Relaxed structures: P21/m ZrTe3(001) on P42/mnm MgF2(100)

5 cells of ZrTe3(001) on 8 of MgF2(100), with [1-20] along [02-1]; the film is strained by −2.5% and −3.1% in the plane and +1.8% along its normal. The learned potential PET-MAD placed the film on the substrate, for up to three pairs of terminations. DFT then relaxed up to 6 Å on each side of the interface, with the rest of the substrate held and the rest of the film rigid, and the same atoms of each slab alone.

The interface (128 F, 64 Mg, 60 Te and 20 Zr atoms), relaxed in r2SCAN+rVV10:
272
Lattice="3.0267 9.1727 0 -12.1067 0 0 0 0 51.84" pbc="T T F"
F -9.081 1.638 6.776
F -6.054 1.638 6.776
F -3.028 1.638 6.776
F -0.001 1.638 6.776
F -9.081 6.224 6.776
F -6.054 6.224 6.776
F -3.028 6.224 6.776
F -0.001 6.224 6.776
Mg -10.594 2.237 7.758
Mg -7.567 2.237 7.758
Mg -4.541 2.237 7.758
Mg -1.514 2.237 7.758
Mg -7.567 6.823 7.758
Mg -4.541 6.823 7.758
Mg -1.514 6.823 7.758
Mg 1.513 6.823 7.758
F -9.08 3.308 8.605
F -6.054 3.308 8.605
F -3.027 3.308 8.605
F 0 3.308 8.605
F -9.08 7.894 8.605
F -6.054 7.894 8.605
F -3.027 7.894 8.605
F 0 7.894 8.605
F -10.594 0.953 9.218
F -7.567 0.953 9.218
F -4.541 0.953 9.218
F -1.514 0.953 9.218
F -7.567 5.539 9.218
F -4.541 5.539 9.218
F -1.514 5.539 9.218
F 1.513 5.539 9.218
Mg -9.081 0.003 10.096
Mg -6.054 0.003 10.096
Mg -3.027 0.003 10.096
Mg -0.001 0.003 10.096
Mg -9.081 4.589 10.096
Mg -6.054 4.589 10.096
Mg -3.027 4.589 10.096
Mg -0.001 4.589 10.096
F -10.594 3.659 10.984
F -7.567 3.659 10.984
F -4.54 3.659 10.984
F -1.514 3.659 10.984
F -7.567 8.246 10.984
F -4.54 8.246 10.984
F -1.514 8.246 10.984
F 1.513 8.246 10.984
F -9.08 1.375 11.505
F -6.053 1.375 11.505
F -3.027 1.375 11.505
F 0 1.375 11.505
F -9.08 5.961 11.505
F -6.053 5.961 11.505
F -3.027 5.961 11.505
F 0 5.961 11.505
Mg -10.593 2.293 12.406
Mg -7.567 2.293 12.406
Mg -4.54 2.293 12.406
Mg -1.513 2.293 12.406
Mg -7.567 6.88 12.406
Mg -4.54 6.88 12.406
Mg -1.513 6.88 12.406
Mg 1.513 6.88 12.406
F -9.08 3.198 13.31
F -6.053 3.198 13.31
F -3.027 3.198 13.31
F 0 3.198 13.31
F -9.08 7.784 13.31
F -6.053 7.784 13.31
F -3.027 7.784 13.31
F 0 7.784 13.31
F -10.593 0.905 13.794
F -7.567 0.905 13.794
F -4.54 0.905 13.794
F -1.513 0.905 13.794
F -7.567 5.491 13.794
F -4.54 5.491 13.794
F -1.513 5.491 13.794
F 1.513 5.491 13.794
Mg -9.08 0 14.699
Mg -6.053 0 14.699
Mg -3.027 0 14.699
Mg 0 0 14.699
Mg -9.08 4.586 14.699
Mg -6.053 4.586 14.699
Mg -3.027 4.586 14.699
Mg 0 4.586 14.699
F -10.593 3.682 15.604
F -7.567 3.682 15.604
F -4.54 3.682 15.604
F -1.513 3.682 15.604
F -7.567 8.268 15.604
F -4.54 8.268 15.604
F -1.513 8.268 15.604
F 1.513 8.268 15.604
F -9.08 1.388 16.087
F -6.053 1.388 16.087
F -3.027 1.388 16.087
F 0 1.388 16.087
F -9.08 5.975 16.087
F -6.053 5.975 16.087
F -3.027 5.975 16.087
F 0 5.975 16.087
Mg -10.593 2.293 16.992
Mg -7.567 2.293 16.992
Mg -4.54 2.293 16.992
Mg -1.513 2.293 16.992
Mg -7.567 6.88 16.992
Mg -4.54 6.88 16.992
Mg -1.513 6.88 16.992
Mg 1.513 6.88 16.992
F -9.08 3.198 17.897
F -6.053 3.198 17.897
F -3.027 3.198 17.897
F 0 3.198 17.897
F -9.08 7.784 17.897
F -6.053 7.784 17.897
F -3.027 7.784 17.897
F 0 7.784 17.897
F -10.593 0.905 18.38
F -7.567 0.905 18.38
F -4.54 0.905 18.38
F -1.513 0.905 18.38
F -7.567 5.491 18.38
F -4.54 5.491 18.38
F -1.513 5.491 18.38
F 1.513 5.491 18.38
Mg -9.08 0 19.285
Mg -6.053 0 19.285
Mg -3.027 0 19.285
Mg 0 0 19.285
Mg -9.08 4.586 19.285
Mg -6.053 4.586 19.285
Mg -3.027 4.586 19.285
Mg 0 4.586 19.285
F -10.592 3.656 20.175
F -7.564 3.66 20.176
F -4.54 3.662 20.175
F -1.516 3.657 20.174
F -7.564 8.245 20.175
F -1.516 8.247 20.172
F 1.512 8.243 20.173
F -4.54 8.25 20.176
F -9.079 1.36 20.72
F -6.054 1.363 20.719
F -3.028 1.358 20.722
F 0 1.354 20.723
F -9.079 5.945 20.72
F 0.001 5.944 20.72
F -6.052 5.952 20.717
F -3.028 5.952 20.716
Mg -10.589 2.296 21.611
Mg -7.565 2.304 21.608
Mg -4.541 2.306 21.604
Mg -1.513 2.297 21.606
Mg -7.564 6.888 21.607
Mg -4.542 6.898 21.602
Mg -1.516 6.891 21.598
Mg 1.515 6.885 21.607
F 0 3.267 22.433
F -9.078 7.854 22.44
F -0.007 7.856 22.437
F -9.072 3.268 22.451
F -6.049 3.268 22.465
F -3.027 3.267 22.451
F -6.054 7.853 22.466
F -3.029 7.856 22.46
F -10.606 1.024 23.119
F -7.583 1.031 23.104
F -4.55 1.036 23.099
F -1.521 1.038 23.123
F -7.559 5.617 23.108
F -4.53 5.625 23.09
F -1.497 5.63 23.1
F 1.53 5.622 23.12
Mg -9.056 4.522 23.942
Mg 0.027 4.525 23.906
Mg -6.036 4.551 23.934
Mg -3.008 4.55 23.909
Mg -9.096 9.097 23.93
Mg -3.051 9.134 23.929
Mg -0.019 9.114 23.912
Mg -6.075 9.118 23.953
F -10.576 3.789 24.803
F -1.491 3.865 24.823
F 1.484 8.38 24.802
F -7.535 3.872 24.877
F -4.513 3.925 24.875
F -7.591 8.417 24.864
F -4.554 8.489 24.892
F -1.537 8.486 24.867
Te -5.761 6.408 27.837
Te -10.001 0.934 27.859
Te -7.332 1.807 27.858
Te -4.545 2.723 27.93
Te 0.875 4.61 27.926
Te -8.566 5.499 27.858
Te -3.092 7.29 27.883
Te -0.308 8.253 27.949
Te 2.348 9.17 27.935
Te -1.895 3.635 27.981
Zr -9.27 3.206 29.592
Zr -3.843 5.027 29.623
Zr 1.629 6.877 29.634
Zr -5.04 8.695 29.58
Zr -2.62 1.359 29.66
Te -5.351 0.442 30.791
Te 0.117 2.285 30.796
Te -6.557 4.117 30.783
Te -1.106 5.953 30.798
Te -7.753 7.787 30.784
Te -8.67 1.359 31.867
Te -3.231 3.205 31.906
Te -9.876 5.023 31.886
Te -4.441 6.876 31.88
Te 1.018 8.693 31.91
Zr -11.395 0.447 33.058
Zr -5.947 2.281 33.058
Zr -0.499 4.116 33.058
Zr -7.158 5.95 33.058
Zr -1.71 7.785 33.058
Te -4.032 0.884 34.813
Te -1.243 1.833 34.756
Te -10.691 2.718 34.813
Te -7.902 3.667 34.756
Te -5.243 4.553 34.813
Te -2.454 5.502 34.756
Te 0.205 6.387 34.813
Te -9.113 7.336 34.756
Te -6.453 8.222 34.813
Te -3.665 9.171 34.756
Te -11.5 0.397 38.223
Te -8.709 1.366 38.162
Te -6.052 2.232 38.223
Te -3.261 3.2 38.162
Te -0.604 4.067 38.223
Te -9.92 5.035 38.162
Te -7.263 5.901 38.223
Te -4.472 6.869 38.162
Te -1.815 7.736 38.223
Te 0.976 8.704 38.162
Zr -1.346 1.786 39.923
Zr -8.004 3.621 39.923
Zr -2.556 5.455 39.923
Zr -9.215 7.29 39.923
Zr -3.767 9.125 39.923
Te -4.068 0.876 41.109
Te -10.726 2.711 41.109
Te -5.278 4.545 41.109
Te 0.17 6.38 41.109
Te -6.489 8.214 41.109
Te -7.402 1.787 42.157
Te -1.955 3.622 42.157
Te -8.613 5.456 42.157
Te -3.165 7.291 42.157
Te 2.283 9.125 42.157
Zr -10.126 0.874 43.356
Zr -4.678 2.709 43.356
Zr 0.77 4.543 43.356
Zr -5.889 6.378 43.356
Zr -0.441 8.213 43.356
Te -5.422 0.427 45.045
Te 0.026 2.262 45.045
Te -6.633 4.096 45.045
Te -1.185 5.931 45.045
Te -7.843 7.765 45.045
Te -2.74 1.315 45.067
Te -9.398 3.15 45.067
Te -3.95 4.984 45.067
Te 1.498 6.819 45.067
Te -5.161 8.653 45.067

The strained slab of P21/m ZrTe3(001) alone (60 Te and 20 Zr atoms), relaxed in r2SCAN+rVV10:
80
Lattice="3.0267 9.1727 0 -12.1067 0 0 0 0 30.24" pbc="T T F"
Te -9.999 0.918 6.528
Te -7.335 1.805 6.538
Te -4.55 2.753 6.528
Te -1.888 3.64 6.537
Te 0.897 4.588 6.528
Te -8.547 5.475 6.537
Te -5.762 6.423 6.529
Te -3.098 7.311 6.538
Te -0.313 8.258 6.528
Te 2.349 9.144 6.537
Zr -2.616 1.362 8.249
Zr -9.275 3.196 8.248
Zr -3.827 5.031 8.248
Zr 1.62 6.866 8.248
Zr -5.038 8.7 8.249
Te -5.34 0.449 9.42
Te 0.108 2.284 9.42
Te -6.55 4.118 9.42
Te -1.103 5.953 9.42
Te -7.761 7.787 9.42
Te -8.67 1.361 10.523
Te -3.222 3.195 10.523
Te -9.88 5.029 10.523
Te -4.432 6.864 10.523
Te 1.016 8.699 10.523
Zr -11.394 0.449 11.685
Zr -5.946 2.283 11.685
Zr -0.498 4.118 11.685
Zr -7.157 5.952 11.685
Zr -1.709 7.787 11.685
Te -6.69 0 13.383
Te -4.031 0.885 13.441
Te -1.242 1.834 13.383
Te -10.689 2.72 13.441
Te -7.901 3.669 13.383
Te -5.241 4.555 13.441
Te -2.453 5.503 13.383
Te 0.207 6.389 13.441
Te -9.111 7.338 13.383
Te -6.452 8.224 13.441
Te -8.708 1.367 16.789
Te -3.26 3.202 16.789
Te -9.919 5.036 16.789
Te -4.471 6.871 16.789
Te 0.977 8.706 16.789
Te -11.499 0.399 16.85
Te -6.051 2.234 16.85
Te -0.603 4.068 16.85
Te -7.261 5.903 16.85
Te -1.813 7.737 16.85
Zr -1.344 1.788 18.55
Zr -8.003 3.623 18.55
Zr -2.555 5.457 18.55
Zr -9.214 7.292 18.55
Zr -3.766 9.126 18.55
Te -4.066 0.878 19.736
Te -10.725 2.713 19.736
Te -5.277 4.547 19.736
Te 0.171 6.382 19.736
Te -6.488 8.216 19.736
Te -7.401 1.789 20.784
Te -1.953 3.623 20.784
Te -8.612 5.458 20.784
Te -3.164 7.293 20.784
Te 2.284 9.127 20.784
Zr -10.125 0.876 21.983
Zr -4.677 2.711 21.983
Zr 0.771 4.545 21.983
Zr -5.888 6.38 21.983
Zr -0.44 8.214 21.983
Te -5.421 0.429 23.673
Te -2.739 1.317 23.694
Te 0.027 2.263 23.673
Te -9.397 3.151 23.694
Te -6.631 4.098 23.673
Te -3.949 4.986 23.694
Te -1.183 5.933 23.673
Te 1.499 6.82 23.694
Te -7.842 7.767 23.673
Te -5.16 8.655 23.694
